Relaxed crystal structures

Li4Sr3Si2N6 (C2/m), relaxed in r2SCAN:
{"group": "C2/m", "cell": {"a": 6.252, "b": 10.26, "c": 5.937, "beta": 87.22}, "sites": [["Sr", "2a", 0, 0, 0], ["Sr", "4g", 0, 0.3222, 0], ["Si", "4i", 0.3324, 0, 0.6215], ["Li", "8j", 0.3318, 0.3268, 0.6053], ["N", "4i", 0.3785, 0, 0.3193], ["N", "8j", 0.2046, 0.1434, 0.7225]]}

Li4Sr2CaSi2N6 (C2/m), relaxed in r2SCAN:
{"group": "C2/m", "cell": {"a": 6.093, "b": 10.222, "c": 5.876, "beta": 86.27}, "sites": [["Ca", "2a", 0, 0, 0], ["Sr", "4g", 0, 0.3223, 0], ["Si", "4i", 0.3257, 0, 0.6236], ["Li", "8j", 0.336, 0.3285, 0.6101], ["N", "4i", 0.3788, 0, 0.3193], ["N", "8j", 0.1899, 0.1418, 0.7284]]}

Li4Sr2CaSi2N6 (Cm), relaxed in r2SCAN:
{"group": "Cm", "cell": {"a": 6.184, "b": 10.467, "c": 5.823, "beta": 94.54}, "sites": [["Li", "4b", 0, 0.1306, 0], ["Li", "4b", 0.1606, 0.3048, 0.8019], ["Sr", "4b", 0.3579, 0.1813, 0.3675], ["Ca", "2a", 0.8231, 0, 0.4584], ["Si", "2a", 0.2152, 0, 0.7547], ["Si", "2a", 0.5546, 0, 0.0144], ["N", "2a", 0.2641, 0, 0.0615], ["N", "2a", 0.503, 0, 0.7024], ["N", "4b", 0.0732, 0.1379, 0.6584], ["N", "4b", 0.1868, 0.3635, 0.1254]]}

Li4Sr2CaGe2N6 (Cm), relaxed in r2SCAN:
{"group": "Cm", "cell": {"a": 6.174, "b": 10.482, "c": 5.93, "beta": 92.41}, "sites": [["Li", "4b", 0, 0.1585, 0], ["Li", "4b", 0.1804, 0.3133, 0.7756], ["Sr", "4b", 0.3417, 0.1779, 0.37], ["Ca", "2a", 0.816, 0, 0.4209], ["Ge", "2a", 0.1736, 0, 0.7493], ["Ge", "2a", 0.5409, 0, 0.0033], ["N", "2a", 0.2284, 0, 0.0681], ["N", "2a", 0.4866, 0, 0.6786], ["N", "4b", 0.0272, 0.1481, 0.6485], ["N", "4b", 0.1758, 0.3524, 0.1165]]}

Sr2CaMg4Be2N6 (Cm), relaxed in HSEsol:
{"group": "Cm", "cell": {"a": 6.467, "b": 11.058, "c": 5.74, "beta": 85.71}, "sites": [["Mg", "4b", 0, 0.1306, 0], ["Mg", "4b", 0.1618, 0.3252, 0.7879], ["Sr", "4b", 0.344, 0.1664, 0.391], ["Ca", "2a", 0.869, 0, 0.4587], ["Be", "2a", 0.3405, 0, 0.9103], ["Be", "2a", 0.6476, 0, 0.0542], ["N", "2a", 0.1815, 0, 0.1251], ["N", "2a", 0.547, 0, 0.758], ["N", "4b", -0.013, 0.1826, 0.6664], ["N", "4b", 0.2031, 0.3632, 0.1498]]}

Na2Li2Sr2CaSi2N6 (Cm), relaxed in r2SCAN:
{"group": "Cm", "cell": {"a": 6.1, "b": 11.316, "c": 5.913, "beta": 92.81}, "sites": [["Li", "4b", 0, 0.1105, 0], ["Na", "4b", 0.1954, 0.3059, 0.7818], ["Sr", "4b", 0.3467, 0.1781, 0.3469], ["Ca", "2a", 0.8326, 0, 0.4599], ["Si", "2a", 0.2297, 0, 0.7528], ["Si", "2a", 0.5615, 0, 0.0269], ["N", "2a", 0.2634, 0, 0.0647], ["N", "2a", 0.5192, 0, 0.7171], ["N", "4b", 0.083, 0.1256, 0.6612], ["N", "4b", 0.1929, 0.3738, 0.1467]]}

Li4Sr2CaSi2N6 (C2/m), relaxed in HSEsol:
{"group": "C2/m", "cell": {"a": 5.931, "b": 9.653, "c": 6.082, "beta": 88.71}, "sites": [["Li", "8j", 0.1402, 0.3245, 0.8798], ["Ca", "2a", 0, 0, 0], ["Sr", "4h", 0, 0.1906, 0.5], ["Si", "4i", 0.3842, 0, 0.6748], ["N", "4i", 0.3169, 0, 0.3783], ["N", "8j", 0.2127, 0.3526, 0.1991]]}

Li4Sr2LuAlSiN6 (Cm), relaxed in HSEsol:
{"group": "Cm", "cell": {"a": 6.084, "b": 10.633, "c": 5.686, "beta": 93.59}, "sites": [["Li", "4b", 0, 0.1233, 0], ["Li", "4b", 0.1747, 0.3023, 0.7998], ["Sr", "4b", 0.3544, 0.1826, 0.3634], ["Lu", "2a", 0.8226, 0, 0.4654], ["Al", "2a", 0.2187, 0, 0.7466], ["Si", "2a", 0.5596, 0, 0.0154], ["N", "2a", 0.2724, 0, 0.0737], ["N", "2a", 0.5307, 0, 0.6961], ["N", "4b", 0.0451, 0.1412, 0.6445], ["N", "4b", 0.1981, 0.369, 0.136]]}

Li4BaSrCaSi2N6 (P1), relaxed in r2SCAN:
{"group": "P1", "cell": {"a": 6.267, "b": 6.17, "c": 5.908, "alpha": 91.98, "beta": 92.68, "gamma": 120.02}, "sites": [["Li", "1a", 0.873, 0.127, 0], ["Li", "1a", 0.1173, 0.8817, 0.0406], ["Li", "1a", 0.9371, 0.5007, 0.8215], ["Li", "1a", 0.4369, 0.7956, 0.8523], ["Sr", "1a", 0.211, 0.5182, 0.3725], ["Ba", "1a", 0.5716, 0.1527, 0.4063], ["Ca", "1a", 0.8524, 0.8121, 0.495], ["Si", "1a", 0.2496, 0.2105, 0.7866], ["Si", "1a", 0.6006, 0.5434, 0.0379], ["N", "1a", 0.304, 0.2638, 0.0872], ["N", "1a", 0.5364, 0.494, 0.7317], ["N", "1a", 0.988, 0.2176, 0.6812], ["N", "1a", 0.2194, 0.9147, 0.7101], ["N", "1a", 0.863, 0.539, 0.1451], ["N", "1a", 0.6065, 0.8107, 0.1499]]}

Na2Li2Sr2CaSi2N6 (Cm), relaxed in HSEsol:
{"group": "Cm", "cell": {"a": 6.054, "b": 11.221, "c": 5.856, "beta": 92.72}, "sites": [["Li", "4b", 0, 0.1108, 0], ["Na", "4b", 0.1962, 0.3058, 0.7812], ["Sr", "4b", 0.3471, 0.1783, 0.3465], ["Ca", "2a", 0.8336, 0, 0.4589], ["Si", "2a", 0.23, 0, 0.7523], ["Si", "2a", 0.5618, 0, 0.0271], ["N", "2a", 0.2634, 0, 0.0654], ["N", "2a", 0.52, 0, 0.7165], ["N", "4b", 0.0832, 0.1259, 0.6598], ["N", "4b", 0.1934, 0.3734, 0.1475]]}

Na2Li2Sr2CaSi2N6 (Cm), relaxed in r2SCAN:
{"group": "Cm", "cell": {"a": 6.045, "b": 10.03, "c": 6.601, "beta": 84.72}, "sites": [["Li", "4b", 0.14, 0.3143, 0.88], ["Na", "4b", 0.8771, 0.3445, 0.1673], ["Ca", "2a", -0.0362, 0, 0.0111], ["Sr", "4b", 0.0308, 0.1845, 0.5311], ["Si", "2a", 0.3982, 0, 0.7163], ["Si", "2a", 0.6544, 0, 0.3927], ["N", "2a", 0.3581, 0, 0.4489], ["N", "2a", 0.7034, 0, 0.6752], ["N", "4b", 0.2567, 0.3598, 0.2676], ["N", "4b", 0.7945, 0.3543, 0.828]]}

Na2Li2Sr2CaSi2N6 (P1), relaxed in r2SCAN:
{"group": "P1", "cell": {"a": 5.779, "b": 5.893, "c": 6.759, "alpha": 88.76, "beta": 86.84, "gamma": 117.95}, "sites": [["Li", "1a", 0.826, 0.454, 0.88], ["Li", "1a", 0.4304, 0.7987, 0.8388], ["Na", "1a", 0.532, 0.2143, 0.1799], ["Na", "1a", 0.2286, 0.5562, 0.1789], ["Sr", "1a", 0.9391, 0.9579, 0.0239], ["Sr", "1a", 0.8438, 0.2392, 0.5432], ["Ca", "1a", 0.1972, 0.8763, 0.5285], ["Si", "1a", 0.3933, 0.3799, 0.7321], ["Si", "1a", 0.6394, 0.6466, 0.4261], ["N", "1a", 0.3521, 0.3368, 0.4697], ["N", "1a", 0.7046, 0.6788, 0.697], ["N", "1a", 0.8912, 0.622, 0.2957], ["N", "1a", 0.5821, 0.8849, 0.3296], ["N", "1a", 0.4376, 0.1315, 0.834], ["N", "1a", 0.1487, 0.4322, 0.8449]]}

Na2Li2Sr2CaSi2N6 (Cm), relaxed in HSEsol:
{"group": "Cm", "cell": {"a": 6.679, "b": 10.232, "c": 5.871, "beta": 99.24}, "sites": [["Na", "4b", 0, 0.1405, 0], ["Li", "4b", 0.1316, 0.3094, 0.7854], ["Sr", "4b", 0.3688, 0.1806, 0.356], ["Ca", "2a", 0.8255, 0, 0.4477], ["Si", "2a", 0.2287, 0, 0.7253], ["Si", "2a", 0.5491, 0, 0.0062], ["N", "2a", 0.287, 0, 0.031], ["N", "2a", 0.5026, 0, 0.6915], ["N", "4b", 0.0964, 0.1396, 0.6125], ["N", "4b", 0.1722, 0.3603, 0.121]]}

Li4BaSrCaSi2N6 (C2), relaxed in r2SCAN:
{"group": "C2", "cell": {"a": 6.19, "b": 9.49, "c": 6.207, "beta": 91.89}, "sites": [["Li", "4c", 0.1412, 0.325, 0.8751], ["Li", "4c", 0.1345, 0.6763, 0.8765], ["Ba", "2a", 0, 0.0018, 0], ["Sr", "2b", 0, 0.1926, 0.5], ["Ca", "2b", 0, 0.806, 0.5], ["Si", "4c", 0.3931, -0.0019, 0.6662], ["N", "4c", 0.3175, -0.0071, 0.3776], ["N", "4c", 0.1961, 0.3456, 0.2114], ["N", "4c", 0.1822, 0.6553, 0.2174]]}

Li4BaSrCaSi2N6 (C2), relaxed in r2SCAN:
{"group": "C2", "cell": {"a": 6.146, "b": 9.757, "c": 6.171, "beta": 89.85}, "sites": [["Li", "4c", 0.1518, 0.324, 0.8778], ["Li", "4c", 0.1305, 0.6769, 0.8792], ["Sr", "2a", 0, 0.0038, 0], ["Ba", "2b", 0, 0.1914, 0.5], ["Ca", "2b", 0, 0.8136, 0.5], ["Si", "4c", 0.3907, -0.0056, 0.6728], ["N", "4c", 0.32, -0.018, 0.3788], ["N", "4c", 0.2172, 0.3512, 0.1991], ["N", "4c", 0.1829, 0.648, 0.2099]]}
